Relaxed structures: amorphous W39Ta35Si26

A learned potential made each cell by melting and quenching, and DFT then relaxed it at 0 K.

A cell of the glass, with its volume free (Si25Ta34W38), relaxed in r2SCAN:
97
Lattice="11.6065 0 0 0 11.6065 0 0 0 11.6065" pbc="T T T"
W 9.499 5.348 0.339
W 2.328 7.434 0.42
Ta 2.039 1.616 0.561
Ta 11.202 7.953 0.722
W 7.847 11.385 0.672
W 7.877 3.169 0.791
W 3.295 10.471 0.991
Si 4.478 6.294 1.111
Ta 11.095 2.972 1.329
W 5.204 3.583 1.432
Ta 10.822 11.486 1.548
Ta 2.596 4.185 1.88
Si 9.207 6.868 2.114
W 5.844 10.688 2.112
W 0.253 5.804 2.231
W 6.582 7.611 2.165
W 3.988 1.251 2.295
Si 6.608 1.466 2.313
Si 7.345 5.152 2.301
Si 9.082 1.787 2.417
Ta 8.838 9.356 2.384
W 4.166 8.378 2.644
Si 1.624 0.11 2.73
Ta 1.319 9.063 2.704
Si 2.558 6.513 2.881
Ta 9.722 4.366 3.389
Si 0.685 3.647 3.62
Ta 4.961 5.509 3.646
W 11.201 1.344 3.792
Si 4.377 3.1 3.793
W 8.416 0.024 3.926
W 10.759 7.63 3.892
Si 10.877 10.301 3.947
W 3.631 10.677 3.885
Ta 7.081 3.361 4.157
Ta 6.67 9.543 4.339
Ta 8.039 6.643 4.39
W 5.571 0.768 4.693
Ta 2.477 1.753 4.705
Ta 2.518 4.819 5.013
Si 5.58 7.432 5.011
Ta 2.481 7.845 4.997
Si 9.195 2.136 5.22
W 11.573 5.673 5.437
W 9.084 9.17 5.393
Ta 1.455 10.909 5.528
Ta 0.026 2.981 6.026
W 4.549 9.52 5.979
W 4.679 3.447 6.204
Ta 10.308 11.472 6.212
W 6.651 5.338 6.373
W 0.013 8.656 6.394
Ta 9.163 4.38 6.455
W 6.882 2.034 6.636
Si 9.492 6.935 6.582
W 4.142 0.349 6.792
W 4.109 6.509 6.808
Ta 7.319 10.923 6.883
Ta 7.041 8.081 7.081
Si 1.663 6.837 7.244
W 1.637 1.481 7.65
W 2.534 9.212 7.696
Ta 9.69 1.964 7.92
Ta 2.506 4.485 7.954
W 11.243 5.856 8.212
W 9.612 8.817 8.281
Si 7.521 3.676 8.38
Ta 0.334 10.845 8.465
W 4.997 9.512 8.618
Si 9.324 11.253 8.624
Ta 4.585 2.521 8.734
Si 0.195 3.361 8.665
Si 5.623 0.235 8.824
W 5.493 5.198 8.757
W 8.327 6.077 8.848
W 3.972 7.122 9.474
W 0.727 8.362 9.461
Ta 3.036 0.169 9.598
Si 6.486 7.622 9.572
W 7.337 10.111 9.733
Ta 7.64 1.37 9.761
Si 1.746 6.19 9.797
Si 2.233 2.662 9.86
Ta 9.61 3.788 9.948
Si 10.254 7.056 10.158
Si 3.027 9.289 10.343
W 0.124 1.315 10.371
Si 6.086 3.411 10.628
Ta 10.023 10.145 10.829
Ta 3.679 4.594 10.885
Ta 0.604 4.582 11.139
Ta 6.67 5.812 11.445
W 8.266 8.086 11.391
Ta 5.313 0.976 11.463
Si 9.548 1.444 11.461
W 1.009 10.339 11.49
Ta 5.368 8.884 11.603

A cell of the glass, with its volume free (Si27Ta36W40), relaxed in r2SCAN:
103
Lattice="11.8594 0 0 0 11.8594 0 0 0 11.8594" pbc="T T T"
Si 2.8 9.157 0.11
Ta 11.023 2.505 0.18
Si 6.318 5.665 0.176
W 4.935 7.872 0.248
Si 8.663 3.998 0.633
W 1.438 4.264 0.568
Ta 0.835 7.125 0.592
W 0.71 9.973 1.146
W 6.293 3.374 1.186
Si 0.818 0.747 1.33
Si 2.892 2.322 1.32
Ta 3.764 5.663 1.299
Ta 9.986 11.593 1.298
Ta 3.51 11.398 1.419
W 9.153 6.913 1.518
W 7.966 9.43 1.824
W 10.741 4.701 1.981
Ta 6.727 0.066 2.18
Si 5.421 9.619 2.363
W 9.323 2.186 2.486
Ta 6.32 7.164 2.547
W 3.211 8.297 2.478
W 10.576 9.062 2.474
W 0.422 2.823 2.781
Si 1.399 5.543 2.775
W 4.713 1.817 2.983
Si 5.435 4.721 3.169
Si 0.896 7.986 3.203
Ta 8.205 4.927 3.402
Si 1.737 10.275 3.413
W 2.214 0.936 3.467
Si 7.066 2.546 3.453
W 11.518 0.051 3.632
W 2.927 3.611 3.682
W 10.89 6.448 3.828
W 4.13 10.954 4.124
Ta 9.047 11.133 4.086
Ta 8.782 7.958 4.403
Ta 3.665 6.117 4.549
Si 4.753 8.383 4.514
Si 10.615 2.346 4.641
W 6.212 0.603 4.844
Ta 6.804 9.735 4.78
W 11.39 9.444 4.898
Ta 0.723 4.747 5.175
W 6.564 6.428 5.161
Ta 5.554 3.568 5.422
Ta 2.327 8.604 5.409
W 1.041 2.046 5.587
W 8.347 2.326 5.619
W 1.678 11.236 5.701
Si 9.062 5.525 5.787
Ta 3.631 1.558 6.021
Si 3.049 4.136 6.184
Si 8.072 11.774 6.439
Ta 10.776 0.218 6.483
Ta 11.058 7.1 6.476
W 9.323 9.58 6.713
Si 5.104 5.607 6.98
Ta 4.46 10.91 6.961
W 4.895 8.038 7.101
Ta 10.434 3.252 7.186
Ta 6.176 1.601 7.383
W 0.306 9.405 7.368
Si 6.805 9.865 7.363
Ta 7.49 4.203 7.547
Ta 2.558 6.569 7.455
Ta 7.804 7.277 7.572
Si 0.47 5.123 7.721
W 1.743 2.883 8.039
Si 2.75 9.346 8.003
Ta 1.591 0.035 8.266
W 4.344 3.695 8.328
W 9.877 5.601 8.413
W 8.649 1.287 8.497
Si 3.94 1.215 8.731
Si 10.37 8.197 8.786
Si 11.452 1.539 8.914
Si 8.371 9.352 9.12
W 10.553 10.801 9.057
W 6.152 0 9.511
W 5.8 9.066 9.461
Ta 5.34 6.122 9.553
W 0.305 6.781 9.629
W 11.855 3.962 9.846
Ta 6.388 2.919 9.903
W 9.27 3.331 9.936
Si 7.865 5.478 9.905
W 3.301 7.76 9.944
Ta 2.392 5.182 10.013
Ta 1.02 9.337 10.056
Ta 3.524 10.95 10.128
Si 9.888 0.754 10.631
Ta 2.148 1.996 10.664
W 0.316 11.758 10.969
Ta 8.276 10.744 11.112
Si 4.247 3.822 11.249
Ta 7.651 7.784 11.2
W 10.349 5.568 11.334
Ta 10.334 8.832 11.506
W 4.843 1.356 11.624
Ta 7.829 1.539 11.778
Ta 5.762 10.518 11.816

A cell of the glass, with its volume free (Si25Ta34W38), relaxed in r2SCAN:
97
Lattice="11.6447 0 0 0 11.6447 0 0 0 11.6447" pbc="T T T"
W 7.414 9.768 0.011
W 0.266 8.091 0.19
W 9.908 10.784 0.151
W 5.309 0.728 0.45
Si 5.43 7.161 0.406
Ta 8.002 1.098 0.826
Ta 0.912 3.046 0.791
W 3.659 4.98 0.81
W 2.8 0.208 1.009
Ta 4.511 9.647 1.162
Ta 6.068 3.247 1.371
W 9.371 8.188 1.404
Ta 7.35 5.812 1.601
Ta 0.335 10.416 1.814
Ta 9.309 3.55 1.947
W 10.644 1.212 2.004
W 3.309 2.679 2.108
Si 1.938 8.295 2.104
Ta 1.174 5.687 2.213
Si 6.656 10.876 2.243
W 6.759 8.378 2.362
Si 10.009 5.947 2.507
W 4.159 7.138 2.468
Si 1.441 1.044 2.8
Ta 9.135 10.402 2.851
W 4.761 0.275 3.381
Ta 7.469 1.437 3.431
Ta 11.31 8.02 3.448
Si 5.138 2.746 3.834
Ta 2.454 10.363 3.783
W 7.368 4.267 3.857
Ta 3.639 4.883 3.867
Ta 0.931 3.234 4.041
Si 4.809 9.267 4.002
Si 10.134 2.336 4.224
Ta 8.616 7.443 4.186
W 11.613 11.639 4.546
W 2.763 7.648 4.56
Ta 10.243 4.834 4.817
Ta 5.867 6.877 4.756
Si 1.148 5.73 4.874
Si 9.119 0.23 5.007
W 2.832 1.23 4.986
W 7.041 9.899 4.956
Si 0.688 9.263 5.371
W 9.71 9.536 5.668
W 8.29 2.568 5.901
Ta 5.675 4.28 5.926
W 5.68 1.73 6.074
W 4.79 11.066 6.115
W 2.737 3.607 6.244
Si 0.644 1.716 6.3
W 8.017 5.528 6.265
Si 3.831 5.982 6.328
W 10.376 7.127 6.516
Si 7.672 8 6.669
Ta 4.475 8.43 6.755
W 1.631 7.321 6.914
Ta 1.892 10.887 6.987
W 7.764 0.178 7.104
Ta 0.531 4.775 7.144
W 10.678 11.496 7.195
Si 9.728 4.193 7.403
Si 3.161 1.479 7.579
Si 11.628 9.143 7.598
W 5.977 6.365 7.989
Ta 7.265 3.483 8.294
W 6.634 9.73 8.302
W 4.568 3.632 8.371
W 9.22 9.247 8.367
Si 4.11 10.265 8.408
W 9.618 1.991 8.513
Ta 5.34 0.874 8.714
W 9.051 6.249 8.754
Si 2.037 3.633 8.926
Ta 3.084 6.025 8.853
Ta 0.615 1.532 8.954
Ta 0.012 7.104 9.198
W 2.245 8.824 9.154
W 11.157 4.26 9.591
W 5.003 8.143 9.771
Ta 11.604 10.345 9.797
Ta 7.856 0.436 9.865
Ta 2.764 0.095 9.961
Si 5.44 10.581 10.404
Si 6.171 2.532 10.48
W 5.58 5.055 10.531
Ta 7.52 7.134 10.629
Si 9.763 8.396 10.586
Ta 3.593 2.723 10.843
Ta 8.242 3.937 10.921
W 10.243 2.131 11.027
Si 1.205 5.43 11.161
Ta 2.92 7.334 11.427
Si 0.524 0.604 11.465
Si 2.137 9.758 11.547
Ta 10.184 5.848 11.586

A cell of the glass, with its volume free (Si27Ta36W40), relaxed in r2SCAN:
103
Lattice="11.8498 0 0 0 11.8498 0 0 0 11.8498" pbc="T T T"
Ta 4.952 5.23 0.427
Si 3.553 10.493 0.413
Ta 9.142 1.714 0.468
W 0.265 6.726 0.54
W 6.855 7.286 0.5
Si 10.758 4.215 0.557
W 4.007 7.914 0.584
Si 3.976 2.904 0.773
Ta 1.709 4.061 0.788
Si 2.025 1.15 1.096
Ta 11.53 11.402 1.426
W 1.704 9.136 1.457
Ta 8.865 10.281 1.613
W 4.632 0.693 1.689
Ta 9.493 6.615 1.651
Ta 5.774 9.871 1.74
Si 11.034 8.822 1.85
W 6.702 2.647 1.968
W 11.79 2.293 2.11
W 2.604 6.198 2.13
Si 7.039 5.241 2.207
Si 7.103 0.235 2.398
Ta 9.173 3.858 2.716
W 11.712 4.899 2.827
Si 7.591 8.299 2.85
Si 3.25 10.703 2.914
Ta 5.339 6.933 3.043
Ta 9.488 0.969 3.082
Ta 4.517 3.739 3.235
Si 1.946 3.728 3.497
W 0.408 7.338 3.528
W 3.188 8.315 3.568
Ta 2.357 1.069 3.766
Si 11.711 0.226 4.01
Ta 9.744 8.715 4.203
W 0.873 9.848 4.236
Ta 5.343 0.291 4.331
Si 10.019 6.146 4.275
Si 5.373 9.457 4.409
W 7.681 10.677 4.471
W 7.484 2.136 4.577
W 11.804 2.625 4.704
W 3.129 5.646 4.751
Ta 6.365 5.157 4.925
W 7.113 7.916 5.282
Ta 9.577 3.966 5.56
W 0.571 5.144 5.579
Si 1.867 7.733 5.646
Ta 3.204 10.293 5.635
W 9.82 1.051 5.653
Si 5.237 2.687 5.691
Ta 2.571 2.886 5.939
W 10.694 10.493 5.94
Ta 4.537 7.505 6.095
Ta 1.058 0.402 6.416
W 8.823 6.514 6.451
Ta 11.302 7.865 6.538
W 4.097 0.634 6.733
Ta 7.047 0.679 6.887
W 8.619 9.38 7.038
W 6.937 3.765 7.097
Ta 5.767 10.047 7.08
Ta 4.341 4.803 7.4
Si 8.976 2.54 7.514
Si 6.448 6.327 7.458
W 1.31 9.586 7.489
Ta 11.604 2.689 7.601
Si 1.717 4.361 7.845
W 11.12 5.406 7.897
W 2.243 6.752 7.978
W 9.754 0.289 8.172
Si 3.754 8.8 8.213
W 5.018 2.359 8.453
Si 9.677 7.53 8.617
W 2.204 2.009 8.699
Ta 8.531 4.944 8.741
W 3.11 11.175 8.657
Si 0.332 0.298 8.934
Ta 10.947 9.796 8.851
Si 5.651 0.096 9.196
W 7.83 10.592 9.218
Ta 7.882 1.77 9.626
Si 6.061 4.59 9.613
W 4.672 6.842 9.629
Ta 0.222 7.393 9.59
Ta 7.296 7.595 9.62
Si 10.021 3.346 10.189
Ta 3.438 3.906 10.175
Ta 0.572 4.604 10.177
Ta 5.173 9.604 10.344
W 2.4 8.771 10.372
W 9.94 5.981 10.703
W 10.184 11.655 10.746
W 3.819 0.9 10.938
W 1.54 11.374 10.957
Ta 0.2 1.931 11.117
Si 2.51 6.241 11.122
W 5.93 2.512 11.193
Ta 9.676 8.552 11.198
Si 0.129 9.402 11.375
Si 7.423 9.534 11.47
W 6.848 0.047 11.63
Ta 7.967 4.46 11.707

A cell of the glass, with its volume free (Si25Ta34W38), relaxed in r2SCAN:
97
Lattice="11.5948 0 0 0 11.5948 0 0 0 11.5948" pbc="T T T"
W 11.581 5.899 0.01
Ta 8.694 7.77 0.11
Ta 3.034 7.29 0.287
Ta 0.671 3.117 0.431
Si 0.206 8.405 0.52
W 7.222 3.919 0.629
W 5.701 8.136 0.745
Ta 3.262 0.888 0.832
W 4.024 3.677 0.858
W 9.714 10.307 0.937
Si 2.015 5.108 1.391
Si 5.319 10.705 1.413
W 0.584 0.627 1.581
W 9.792 4.672 1.631
Si 5.073 5.807 1.597
W 5.795 1.798 1.689
Ta 2.887 9.75 1.765
Ta 9.33 1.648 2.009
Si 7.928 8.945 2.287
Ta 7.459 6.283 2.395
W 10.146 7.566 2.358
W 1.442 7.4 2.542
W 7.441 11.44 2.708
Si 11.494 2.787 2.768
Ta 0.207 9.914 2.843
Si 3.917 7.639 2.863
Ta 2.53 2.595 3.079
Si 8.004 3.773 3.139
Ta 5.585 4.124 3.442
Ta 0.358 5.148 3.364
Si 2.166 11.573 3.43
W 3.308 5.305 3.614
Ta 5.738 9.174 3.605
W 4.606 0.238 3.85
Si 9.555 5.754 4.056
W 9.477 10.14 4.103
Ta 11.501 0.931 4.383
Si 5.654 6.688 4.365
W 6.633 1.906 4.49
Si 8.912 0.926 4.569
W 9.951 3.332 4.693
W 8.246 7.83 4.714
Ta 2.397 9.162 4.713
Ta 11.159 7.797 4.772
Si 4.141 2.763 5.273
Si 1.836 6.449 5.295
W 1.726 3.765 5.539
Ta 7.5 5.113 5.486
Ta 7.168 10.711 5.582
Si 4.554 10.013 5.816
Ta 2.43 0.723 5.904
W 0.317 10.407 5.867
Ta 11.259 5.2 6.239
W 4.397 5.44 6.188
W 6.366 7.871 6.629
Si 7.845 1.67 6.723
W 11.474 2.19 6.739
Ta 5.052 0.746 6.785
Si 3.53 7.828 6.786
W 9.484 9.033 6.925
W 9.776 11.572 6.868
Ta 6.007 3.329 7.214
Ta 0.679 7.871 7.194
W 9.283 6.599 7.332
Ta 9.143 3.943 7.709
Ta 3.048 2.912 7.809
W 2.238 5.636 7.758
Ta 2.549 10.03 7.903
Si 7.625 10.13 8.059
W 6.779 5.622 8.217
W 5.235 9.8 8.251
Si 11.543 10.008 8.392
Si 4.509 4.842 8.72
Si 11.459 5.949 8.846
W 6.761 0.708 8.857
Ta 0.741 0.802 8.851
W 9.487 1.627 8.9
Ta 0.308 3.52 9.116
W 3.563 0.469 9.219
W 7.625 7.93 9.201
Ta 4.53 7.461 9.286
Si 7.447 3.349 9.658
W 1.662 7.852 9.66
Ta 10.527 8.098 9.714
Ta 9.446 10.627 9.766
Ta 8.939 5.581 10.121
W 5.042 2.805 10.188
Si 2.452 2.409 10.33
Ta 2.623 5.025 10.361
W 6.787 9.916 10.706
W 5.943 5.731 10.848
W 3.917 9.898 10.766
W 9.723 3.226 10.896
Ta 1.039 10.494 10.913
Si 5.386 0.42 10.95
Si 10.61 0.862 11.228
Ta 7.847 1.102 11.327

A cell of the glass, with its volume free (Si27Ta36W40), relaxed in r2SCAN:
103
Lattice="11.8323 0 0 0 11.8323 0 0 0 11.8323" pbc="T T T"
Si 8.457 8.566 0.033
Ta 4.85 0.566 0.238
W 6.674 6.678 0.152
Ta 8.155 4.234 0.538
Ta 3.441 3.19 0.727
Ta 9.455 11.055 0.808
W 2.201 8.699 0.988
W 0.72 4.154 1.203
Ta 9.968 6.029 1.462
Si 5.276 5.119 1.627
Si 0.027 10.094 1.809
Ta 2.131 11.61 1.83
W 11.65 1.019 1.891
W 6.895 9.188 1.934
Si 4.324 10.199 1.942
Si 10.334 3.427 1.986
Si 6.788 11.774 1.981
Ta 6.219 2.608 2.19
Ta 2.603 5.865 2.353
W 0.241 7.428 2.422
W 4.658 7.648 2.377
W 8.909 1.461 2.469
Ta 9.574 8.659 2.47
W 7.478 6.576 2.736
W 1.67 2.746 3.17
Si 3.952 3.567 3.205
Ta 4.252 0.683 3.435
W 8.398 4.059 3.479
Ta 2.219 9.442 3.599
W 8.444 10.8 3.732
W 11.747 4.743 3.769
W 11.012 11.303 3.912
W 5.559 10.192 4.189
W 10.968 2.257 4.257
W 6.718 1.113 4.417
Ta 5.298 5.376 4.364
Ta 10.013 6.555 4.458
W 1.663 0.552 4.578
Si 5.996 7.788 4.559
Si 10.992 8.975 4.664
W 1.007 7.293 4.902
W 8.248 8.489 5.019
Ta 2.401 4.992 5.078
Si 9.113 1.01 5.171
Si 7.725 5.821 5.232
Si 6.744 3.426 5.357
Ta 4.135 2.801 5.647
Ta 3.606 7.813 5.561
Si 3.491 10.709 5.593
Si 7.269 11.01 5.934
Ta 9.602 3.973 6.033
Ta 0.764 3.033 6.234
Si 11.767 0.542 6.318
Si 11.669 5.565 6.267
Ta 0.998 9.981 6.353
Ta 9.782 10.654 6.603
Si 4.189 5.443 6.823
Ta 5.565 9.276 6.942
W 2.607 1.087 7.014
W 6.304 6.736 6.995
W 10.827 8.064 7.005
Ta 5.149 0.28 7.119
Ta 7.547 1.649 7.213
W 1.646 7.009 7.446
Si 8.238 8.677 7.464
W 10.137 1.867 7.597
Si 7.347 4.323 7.582
Ta 9.005 6.241 7.645
Si 3.009 9.219 7.838
W 2.513 3.956 7.965
W 5.278 3.091 8.242
W 7.365 10.843 8.431
Si 11.379 11.093 8.561
Ta 11.419 4.849 8.69
Ta 4.335 7.233 8.881
W 1.976 11.291 8.92
Ta 0.508 1.806 9.005
Si 11.667 7.57 9.352
Ta 8.815 3.411 9.521
Ta 4.734 10.482 9.506
Si 2.064 5.97 9.604
Ta 6.901 8.235 9.587
Ta 9.556 9.453 9.64
W 9.236 0.403 9.715
Si 6.228 1.008 9.654
Ta 3.582 1.707 9.749
W 6.6 5.491 9.697
Si 3.964 4.452 10
W 2.147 8.469 10.262
W 1.451 3.754 10.546
Ta 9.348 6.473 10.451
Ta 5.883 3.243 11.134
W 0.121 11.104 11.103
Si 10.669 4.457 11.19
W 7.093 10.707 11.163
Si 2.836 10.783 11.285
Ta 10.506 1.96 11.538
W 0.645 6.305 11.574
W 4.838 8.861 11.626
W 1.667 1.358 11.662
W 3.801 6.361 11.694
W 7.742 1.385 11.819
Ta 11.096 8.537 11.765
